Relaxed point defects in HoTa3O9 (P21/m)

Each is one defect in a periodic cell, named by the atoms that it adds and removes. Nearby atoms may have rearranged, and its site needn't be the most stable one. Unless it was free, the lattice is the bulk crystal's, which may come from another functional.

One interstitial Cl atom (ClHo8O72Ta24, charge +3), relaxed in HSE06:
105
Lattice="-0.3562 7.4311 8.2085 0.3562 7.4311 -8.2085 -10.4634 7.4311 0.0027" pbc="T T T"
O -8.452 14.443 -7.219
O -0.459 7.93 -6.467
O -5.677 10.657 -6.401
Ta -2.143 7.401 -5.799
Ta -2.143 11.176 -5.8
Ta -7.47 14.811 -5.712
O -2.783 9.289 -5.622
Ta -7.376 11.194 -5.644
O -6.742 13.017 -5.337
Ho -4.852 9.287 -4.674
Ho -10.062 16.72 -4.603
O -3.708 7.087 -4.373
O -8.905 11.464 -4.369
O -3.707 11.49 -4.374
O -8.926 14.55 -4.356
O -1.183 7.756 -3.863
O -1.183 10.82 -3.864
O -6.394 10.831 -3.83
O -6.41 15.191 -3.817
Ho -0.006 5.584 -3.576
Ho -5.311 13.089 -3.557
O -8.583 9.287 -2.846
O -3.322 9.288 -2.836
O -8.602 16.719 -2.832
Ta -2.784 7.392 -2.708
Ta -2.784 11.184 -2.71
O -7.349 13.015 -2.577
O -2.048 5.604 -2.524
Ta -7.892 11.091 -2.485
O -2.048 12.972 -2.525
Ta -7.881 14.929 -2.478
O -4.38 6.951 -1.761
O -9.62 11.647 -1.787
O -4.379 11.622 -1.761
O -4.376 14.378 -1.768
O -9.632 14.41 -1.745
O -9.629 19.029 -1.745
O -1.657 3.311 -0.977
O -6.93 7.796 -0.965
O -1.679 8.034 -0.978
O -1.672 10.546 -0.982
O -6.928 10.777 -0.966
O -6.887 15.272 -0.972
O -6.886 18.161 -0.974
Cl -2.289 9.294 -0.264
O -9.936 9.288 -0.215
O -4.885 9.285 -0.187
O -4.692 16.718 -0.164
O -9.98 16.719 -0.1
Ta -5.284 7.411 0.041
Ta -10.43 11.146 -0.045
Ta -5.283 11.162 0.041
Ta -5.219 14.87 -0.003
Ta -10.255 14.786 0.102
Ta -10.25 18.649 0.101
O -5.755 5.557 0.214
O -0.533 5.597 0.155
O -5.75 13.016 0.216
O -0.531 12.979 0.156
O -3.527 7.145 0.949
O -3.52 11.421 0.942
O -3.545 4.134 0.965
O -8.809 11.566 0.99
O -8.677 14.388 0.993
O -3.544 14.442 0.966
O -8.674 19.052 0.993
O -0.816 3.215 1.741
O -6.079 7.898 1.808
O -0.809 7.862 1.784
O -6.078 10.677 1.807
O -0.806 10.716 1.786
O -6.034 15.349 1.807
Ta -2.555 7.361 2.516
Ta -7.826 11.197 2.496
Ta -2.553 11.214 2.515
O -8.369 9.288 2.585
O -3.085 9.288 2.628
Ta -7.734 14.814 2.563
O -8.342 16.72 2.579
O -1.882 5.55 2.852
O -7.098 12.991 2.871
O -1.883 13.027 2.852
Ho -5.196 9.287 3.57
Ho -10.425 16.719 3.569
O -9.262 14.543 3.839
O -4.035 7.094 3.852
O -9.281 11.456 3.852
O -4.034 11.482 3.851
O -1.529 7.725 4.378
O -6.766 10.816 4.39
O -1.529 10.851 4.377
O -6.751 15.175 4.378
Ho -0.362 5.562 4.631
Ho -5.666 12.919 4.65
O -3.696 9.288 5.375
O -7.704 12.991 5.631
Ta -3.004 7.497 5.733
Ta -8.236 11.077 5.729
Ta -3.005 11.079 5.732
Ta -8.248 14.915 5.723
O -4.732 11.628 6.44
O -9.977 14.36 6.422
O -2.014 7.833 7.233
Ta -5.576 11.137 8.206
Ta -10.788 14.857 8.165

One interstitial Cl atom (ClHo8O72Ta24, charge +2, atomic moments summing to 0.9 μB), loosely relaxed in HSE06:
105
Lattice="-0.3562 7.4311 8.2085 0.3562 7.4311 -8.2085 -10.4634 7.4311 0.0027" pbc="T T T"
O -8.44 14.449 -7.206
O -5.719 10.641 -6.462
O -0.505 7.893 -6.428
Ta -2.227 7.368 -5.709
Ta -7.434 11.205 -5.709
Ta -2.239 11.196 -5.724
Ta -7.44 14.799 -5.708
O -2.813 9.275 -5.644
O -6.716 12.997 -5.366
Ho -4.829 9.303 -4.604
Ho -10.082 16.708 -4.642
O -3.701 7.105 -4.355
O -3.697 11.449 -4.353
O -8.911 11.458 -4.352
O -8.911 14.531 -4.356
O -1.191 7.741 -3.843
O -6.398 10.814 -3.843
O -1.174 10.807 -3.847
O -6.391 15.168 -3.841
Ho -0.02 5.566 -3.558
Ho -5.243 12.997 -3.559
O -8.574 9.273 -2.836
O -3.357 9.28 -2.838
O -8.579 16.708 -2.838
O -2.092 5.562 -2.58
O -7.311 12.993 -2.61
O -2.078 12.992 -2.587
Ta -2.672 7.469 -2.499
Ta -7.885 11.071 -2.508
Ta -2.613 11.082 -2.501
Ta -7.873 14.919 -2.5
O -4.388 6.916 -1.754
O -9.583 14.372 -1.751
O -4.35 14.396 -1.752
O -9.603 19.044 -1.751
O -9.594 11.597 -1.749
O -4.353 11.603 -1.742
O -1.72 3.272 -0.98
O -1.68 7.838 -0.986
O -6.855 7.875 -0.983
O -6.822 10.732 -1.002
O -1.656 10.718 -0.979
O -6.818 15.284 -1.009
O -6.859 18.12 -0.987
O -4.542 9.2 -0.208
O -9.95 9.258 -0.193
O -9.928 16.698 -0.163
O -4.542 16.803 -0.215
Ta -0.063 3.646 -0.015
Ta -5.257 3.782 0.008
Ta -5.248 7.347 0.015
Ta -0.056 7.412 -0.018
Ta -5.089 10.913 -0.035
O -5.824 13.027 -0.028
Ta -0.01 14.822 0.023
Ta -5.103 15.089 -0.048
Ta -10.455 18.539 0.016
O -0.507 5.554 0.148
O -5.862 5.568 0.193
Cl -7.378 12.925 0.194
O -0.518 12.979 0.191
O -3.609 4.172 1.001
O -3.593 6.968 0.996
O -3.604 11.587 1.007
O -3.613 14.406 1.002
O -8.795 18.971 1.004
O -8.977 11.444 1.135
O -8.838 14.463 1.068
O -6.068 7.919 1.749
O -6.089 10.681 1.697
O -6.082 15.316 1.704
O -0.913 3.18 1.759
O -0.855 7.897 1.767
O -0.853 10.648 1.784
Ta -2.579 7.36 2.487
Ta -7.788 11.174 2.543
Ta -2.568 11.191 2.505
O -8.342 9.274 2.617
O -3.149 9.276 2.559
Ta -7.767 14.841 2.577
O -8.359 16.714 2.603
O -1.874 5.559 2.849
O -7.108 13.001 2.925
O -1.887 12.995 2.851
Ho -5.191 9.263 3.589
Ho -10.438 16.712 3.576
O -4.042 7.101 3.843
O -4.058 11.448 3.844
O -9.273 11.454 3.881
O -9.273 14.539 3.875
O -1.524 7.747 4.358
O -6.769 10.802 4.361
O -1.548 10.818 4.365
O -6.761 15.19 4.376
Ho -0.365 5.561 4.626
Ho -5.609 12.992 4.645
O -3.714 9.276 5.356
Ta -2.973 7.478 5.704
Ta -8.251 11.084 5.738
Ta -3.037 11.088 5.709
O -7.661 12.995 5.668
Ta -8.254 14.896 5.755
O -4.754 11.648 6.447
O -9.962 14.356 6.457
O -2.017 7.819 7.23

One interstitial Cl atom (ClHo8O72Ta24, charge +1), loosely relaxed in HSE06:
105
Lattice="-0.3562 7.4311 8.2085 0.3562 7.4311 -8.2085 -10.4634 7.4311 0.0027" pbc="T T T"
O -8.445 14.46 -7.201
O -5.724 10.637 -6.467
O -0.5 7.901 -6.428
Ta -2.218 7.372 -5.701
Ta -7.433 11.218 -5.712
Ta -2.247 11.198 -5.734
Ta -7.445 14.819 -5.705
O -2.824 9.274 -5.64
O -6.721 13.009 -5.366
Ho -10.062 16.734 -4.66
Ho -4.845 9.293 -4.611
O -3.701 7.102 -4.358
O -8.91 11.464 -4.352
O -3.7 11.454 -4.359
O -8.912 14.537 -4.356
O -6.394 10.836 -3.859
O -1.165 10.809 -3.86
O -1.186 7.749 -3.843
O -6.399 15.172 -3.83
Ho -0.017 5.569 -3.558
Ho -5.246 12.997 -3.56
O -3.356 9.281 -2.852
O -8.592 9.279 -2.838
O -8.577 16.704 -2.839
O -2.086 5.564 -2.58
O -7.309 12.989 -2.587
O -2.073 12.996 -2.593
Ta -2.669 7.477 -2.493
Ta -7.868 11.061 -2.498
Ta -2.608 11.08 -2.513
Ta -7.877 14.913 -2.479
O -4.388 6.912 -1.757
O -4.334 11.598 -1.759
O -4.354 14.379 -1.755
O -9.605 19.057 -1.768
O -9.582 11.599 -1.737
O -9.596 14.375 -1.747
O -6.739 10.585 -1.101
O -1.725 3.273 -0.982
O -6.864 7.852 -0.965
O -1.71 7.86 -0.978
O -1.653 10.732 -0.989
O -6.833 15.255 -0.985
O -6.862 18.109 -1.011
O -4.521 9.178 -0.195
O -9.946 9.276 -0.188
O -9.949 16.72 -0.205
O -4.578 16.768 -0.209
Ta -5.087 10.9 -0.06
Ta -0.069 3.678 -0.021
Ta -5.262 3.751 -0.008
Ta -5.249 7.339 0.018
Ta -0.056 7.436 -0.007
O -5.72 12.97 0.027
Ta -0.001 14.846 0.01
Ta -5.117 15.033 -0.03
Ta -10.453 18.564 0.007
O -0.542 5.57 0.119
O -5.849 5.549 0.181
O -0.519 12.995 0.179
Cl -7.308 12.779 0.3
O -3.612 4.153 0.985
O -3.601 6.938 1.006
O -3.568 11.557 0.979
O -3.591 14.406 1.005
O -8.793 18.975 0.993
O -8.974 14.566 1.149
O -9.064 11.494 1.194
O -0.941 3.166 1.746
O -6.043 10.632 1.719
O -6.087 15.304 1.713
O -6.062 7.905 1.755
O -0.913 7.941 1.759
O -0.845 10.659 1.779
Ta -2.593 7.359 2.489
Ta -7.744 11.231 2.491
Ta -2.569 11.191 2.494
Ta -7.801 14.833 2.541
O -8.317 9.298 2.6
O -3.162 9.281 2.57
O -8.336 16.731 2.631
O -1.874 5.56 2.842
O -1.881 12.995 2.854
O -7.102 13.021 2.996
Ho -5.202 9.271 3.584
Ho -10.436 16.711 3.57
O -4.05 11.461 3.84
O -4.055 7.102 3.854
O -9.255 11.455 3.874
O -9.276 14.541 3.889
O -6.767 10.814 4.343
O -1.53 7.748 4.359
O -1.538 10.813 4.368
O -6.769 15.209 4.389
Ho -0.361 5.565 4.618
Ho -5.598 13.004 4.668
O -3.716 9.278 5.356
Ta -2.982 7.479 5.706
Ta -8.254 11.088 5.71
Ta -3.028 11.088 5.702
O -7.661 12.999 5.68
Ta -8.243 14.905 5.749
O -4.752 11.635 6.44
O -9.963 14.369 6.456
O -2.02 7.829 7.228

One interstitial Cl atom (ClHo8O72Ta24, atomic moments summing to 0.9 μB), loosely relaxed in HSE06:
105
Lattice="-0.3562 7.4311 8.2085 0.3562 7.4311 -8.2085 -10.4634 7.4311 0.0027" pbc="T T T"
O -8.513 14.497 -7.191
O -0.685 7.778 -6.751
O -5.734 10.635 -6.435
Ta -2.179 7.397 -5.701
Ta -7.443 11.198 -5.746
Ta -2.173 11.176 -5.706
Ta -7.54 14.771 -5.654
O -2.784 9.288 -5.614
O -6.721 12.991 -5.423
Cl -9.669 16.668 -5.3
Ho -4.845 9.29 -4.67
O -8.918 11.445 -4.404
O -3.73 7.115 -4.344
O -3.728 11.463 -4.347
O -8.763 14.257 -4.269
O -6.429 10.81 -3.879
O -1.226 7.689 -3.829
O -1.223 10.881 -3.837
O -6.336 15.088 -3.789
Ho -0.042 5.55 -3.59
Ho -5.263 13.001 -3.614
O -8.606 9.288 -2.867
O -3.345 9.288 -2.847
O -8.36 16.715 -2.769
O -2.14 5.549 -2.592
Ho -0.102 9.286 -2.616
O -2.133 13.026 -2.597
Ta -2.788 7.417 -2.509
Ta -7.862 11.077 -2.511
Ta -2.782 11.161 -2.518
O -7.221 12.951 -2.492
Ta -7.785 14.848 -2.459
O -9.592 11.681 -1.855
O -9.633 14.541 -1.867
O -9.631 18.898 -1.875
O -4.459 6.918 -1.786
O -4.454 11.655 -1.79
O -4.378 14.39 -1.776
O -1.563 7.926 -1.172
O -1.558 10.648 -1.181
O -1.626 3.265 -1.118
O -6.934 7.872 -0.976
O -6.926 10.691 -0.981
O -6.893 15.239 -0.906
O -6.892 18.196 -0.916
O -9.955 16.719 -0.371
O -9.896 9.285 -0.307
O -4.739 9.282 -0.181
O -4.667 16.715 -0.182
Ta -10.451 11.117 -0.109
Ta -5.189 3.71 0.006
O -0.515 5.602 -0.003
Ta -0.017 7.4 0.044
Ta -5.283 11.134 0.041
Ta -0.016 11.171 0.042
O -0.521 12.971 -0.003
Ta -5.191 14.848 0.007
Ta -5.299 7.424 0.054
O -5.763 5.564 0.155
O -5.76 13.002 0.155
O -3.533 7.035 0.903
O -3.522 11.535 0.894
O -8.81 14.448 0.946
O -8.81 18.991 0.942
O -8.858 11.503 1.014
O -3.636 4.164 1.077
O -3.637 14.405 1.082
O -1.034 3.377 1.456
O -0.858 7.93 1.718
O -0.857 10.645 1.717
O -6.06 7.801 1.786
O -6.038 10.773 1.784
O -6.087 15.375 1.774
Ta -2.617 7.373 2.457
O -3.174 9.288 2.534
Ta -2.617 11.203 2.456
Ta -7.861 11.267 2.541
Ta -7.801 14.833 2.463
O -8.409 16.722 2.521
O -7.785 9.301 2.733
O -1.862 5.589 2.823
O -7.063 13.033 2.793
O -1.86 12.987 2.822
Ho -5.329 9.287 3.485
Ho -10.44 16.721 3.576
O -4.054 7.082 3.783
O -4.049 11.496 3.784
O -9.274 14.558 3.804
O -9.126 11.71 3.912
O -1.552 7.767 4.309
O -1.549 10.811 4.31
O -6.787 15.208 4.334
O -6.682 10.926 4.418
Ho -0.391 5.586 4.611
Ho -5.616 13.01 4.607
O -3.79 9.287 5.275
Ta -3.048 7.51 5.651
Ta -8.141 11.147 5.739
Ta -3.048 11.065 5.653
O -7.595 13.051 5.7
Ta -8.222 14.929 5.697
O -4.734 11.612 6.435
O -9.957 14.328 6.351
O -1.99 7.879 7.095
Ta -0.351 7.449 8.094

One interstitial Cl atom (ClHo8O72Ta24, charge -1), loosely relaxed in HSE06:
105
Lattice="-0.3562 7.4311 8.2085 0.3562 7.4311 -8.2085 -10.4634 7.4311 0.0027" pbc="T T T"
O -8.517 14.53 -7.178
O -0.735 7.72 -6.82
O -5.736 10.654 -6.426
Ta -2.166 7.402 -5.69
Ta -7.45 11.237 -5.748
Ta -2.161 11.173 -5.703
O -2.782 9.287 -5.615
Ta -7.619 14.89 -5.597
O -6.802 13.028 -5.41
Cl -9.655 16.64 -5.255
Ho -4.857 9.292 -4.687
O -8.928 11.434 -4.4
O -3.731 11.468 -4.356
O -3.74 7.112 -4.344
O -8.778 14.238 -4.215
O -6.427 10.823 -3.883
O -1.244 7.669 -3.828
O -1.228 10.891 -3.844
O -6.346 15.078 -3.76
Ho -0.048 5.539 -3.577
Ho -5.284 13.008 -3.641
O -8.599 9.288 -2.863
O -3.36 9.289 -2.857
Ho -0.081 9.28 -2.68
O -8.327 16.711 -2.729
O -2.149 5.547 -2.59
O -2.135 13.027 -2.602
Ta -2.81 7.416 -2.508
Ta -7.853 11.075 -2.507
Ta -2.794 11.163 -2.524
O -7.207 12.944 -2.465
Ta -7.78 14.839 -2.426
O -9.583 11.683 -1.854
O -9.638 14.538 -1.858
O -9.634 18.892 -1.878
O -4.473 6.909 -1.794
O -4.458 11.665 -1.804
O -4.374 14.4 -1.776
O -1.575 7.925 -1.179
O -1.567 10.645 -1.193
O -1.617 3.265 -1.13
O -6.938 7.879 -0.973
O -6.92 10.683 -0.979
O -6.894 15.245 -0.875
O -6.893 18.191 -0.892
O -9.959 16.716 -0.388
O -9.897 9.282 -0.323
O -4.752 9.281 -0.16
O -4.655 16.715 -0.176
Ta -10.439 11.108 -0.108
Ta -5.184 3.711 0.011
O -0.51 5.601 -0.019
Ta -0.03 7.4 0.028
Ta -0.022 11.155 0.024
O -0.508 12.961 -0.037
Ta -5.18 14.847 0.012
O -5.762 5.55 0.129
Ta -5.315 7.419 0.076
Ta -5.281 11.144 0.053
O -5.761 13.015 0.116
O -3.528 7.03 0.894
O -3.499 11.543 0.877
O -8.825 14.45 0.941
O -8.824 18.986 0.935
O -8.854 11.474 1.019
O -3.639 4.166 1.087
O -3.666 14.392 1.12
O -1.042 3.405 1.436
O -0.861 7.934 1.71
O -0.856 10.641 1.711
O -6.055 7.706 1.788
O -5.998 10.887 1.784
O -6.092 15.371 1.78
Ta -2.615 7.374 2.449
Ta -2.612 11.205 2.449
O -3.171 9.29 2.516
Ta -7.809 14.818 2.455
O -8.401 16.724 2.524
Ta -7.903 11.195 2.577
O -7.486 9.321 2.742
O -1.86 5.592 2.819
O -7.116 13.013 2.799
O -1.854 12.982 2.825
Ho -5.331 9.29 3.455
Ho -10.424 16.721 3.567
O -4.056 7.086 3.773
O -4.045 11.495 3.778
O -9.283 14.567 3.803
O -9.13 11.725 3.946
O -1.553 7.769 4.294
O -1.548 10.807 4.305
O -6.787 15.202 4.331
O -6.676 10.943 4.451
Ho -0.393 5.592 4.615
Ho -5.632 13.008 4.587
O -3.789 9.288 5.272
Ta -3.049 7.512 5.642
Ta -3.049 11.064 5.65
O -7.586 13.056 5.722
Ta -8.215 14.927 5.696
Ta -8.133 11.147 5.76
O -9.95 14.32 6.338
O -4.732 11.603 6.435
O -1.969 7.884 7.06
Ta -10.798 14.869 8.091

One interstitial Cl atom (ClHo8O72Ta24, charge +7), loosely relaxed in HSE06:
105
Lattice="-0.3562 7.4311 8.2085 0.3562 7.4311 -8.2085 -10.4634 7.4311 0.0027" pbc="T T T"
O -9.051 13.948 -7.332
O -0.543 8.053 -6.477
O -5.71 10.585 -6.409
Ta -2.215 7.406 -5.714
Ta -2.331 11.293 -5.714
O -2.723 9.345 -5.557
Ta -7.404 11.092 -5.608
O -6.744 12.985 -5.459
Cl -7.905 15.712 -4.914
Ho 0.069 9.516 -4.583
Ho -4.784 9.288 -4.526
O -8.865 14.683 -4.447
O -3.654 7.19 -4.331
O -8.921 11.479 -4.324
O -3.71 11.481 -4.295
O -6.657 15.364 -4.144
O -1.119 7.745 -3.822
O -6.417 10.884 -3.828
O -1.214 10.957 -3.748
Ho -0.1 5.481 -3.561
Ho -5.273 12.943 -3.601
O -8.554 9.316 -2.777
O -3.266 9.338 -2.754
O -8.592 16.648 -2.801
O -7.34 13.122 -2.617
O -2.083 5.593 -2.541
Ta -2.562 7.523 -2.486
O -2.174 13.076 -2.534
Ta -7.952 11.123 -2.44
Ta -2.647 11.159 -2.366
Ta -8.002 14.888 -2.151
O -4.342 6.936 -1.816
O -4.556 14.388 -1.796
O -9.563 19.067 -1.758
O -9.625 11.707 -1.705
O -4.403 11.656 -1.718
O -9.668 14.355 -1.634
O -6.846 18.056 -1.056
O -1.63 3.32 -0.956
O -1.598 7.953 -0.961
O -6.889 10.74 -0.992
O -1.519 10.971 -0.882
O -7.077 7.539 -0.711
O -6.97 15.301 -0.749
O -4.658 9.303 -0.203
O -9.849 9.403 -0.166
O -4.622 16.627 -0.171
Ta -0.197 0.354 -0.125
O -9.773 16.734 -0.101
Ta -4.916 7.512 -0.031
Ta -5.271 11.189 0.002
Ta -5.207 18.368 -0.027
Ta -10.301 18.485 0.044
Ta -0.04 3.856 0.09
O -5.956 5.442 0.089
Ta -5.252 14.788 0.129
Ta -0.086 7.474 0.175
O -0.598 5.65 0.28
O -5.853 12.975 0.276
O -0.049 13.153 0.411
O -3.378 7.007 0.937
O -8.465 19.173 0.929
O -3.668 4.197 0.997
Ta -7.363 6.251 0.991
O -3.61 11.547 1.002
O -3.583 14.394 1.02
O -8.822 11.52 1.071
O -8.841 14.431 1.088
O -5.915 7.483 1.586
O -0.914 3.327 1.806
O -6.169 10.55 1.759
O -0.766 10.759 1.764
O -6.081 15.355 1.839
O -0.832 8.002 1.879
O -8.123 8.18 1.867
Ta -2.544 11.254 2.467
Ta -7.692 11.458 2.528
Ta -7.844 14.901 2.546
Ta -2.573 7.417 2.585
O -3.096 9.335 2.562
O -8.496 16.736 2.568
O -1.845 13.052 2.834
O -1.911 5.618 2.895
O -6.997 13.115 2.889
Ho -5.101 9.437 3.513
Ho -10.488 16.746 3.707
O -4.142 7.189 3.834
O -9.24 11.31 3.777
O -4.027 11.505 3.832
O -9.264 14.532 3.924
O -6.8 10.777 4.278
O -1.617 7.77 4.417
O -1.534 10.879 4.383
O -6.797 15.254 4.471
Ho -0.442 5.651 4.705
Ho -5.526 13.056 4.718
O -3.755 9.34 5.354
O -7.692 12.981 5.613
Ta -3.201 7.505 5.715
Ta -8.239 11.065 5.701
Ta -3.006 11.108 5.766
Ta -8.255 14.9 5.769
O -10.066 14.504 6.442
O -4.734 11.616 6.478
O -2.217 7.925 7.255
